Relaxed crystal structures

ZrNb2AlC2 (P63/mmc), relaxed in r2SCAN:
{"group": "P6_3/mmc", "cell": {"a": 3.182, "c": 19.293}, "sites": [["Zr", "2a", 0, 0, 0], ["Nb", "4f", "1/3", "2/3", 0.1358], ["Al", "2b", 0, 0, 0.25], ["C", "4f", "1/3", "2/3", 0.5749]]}
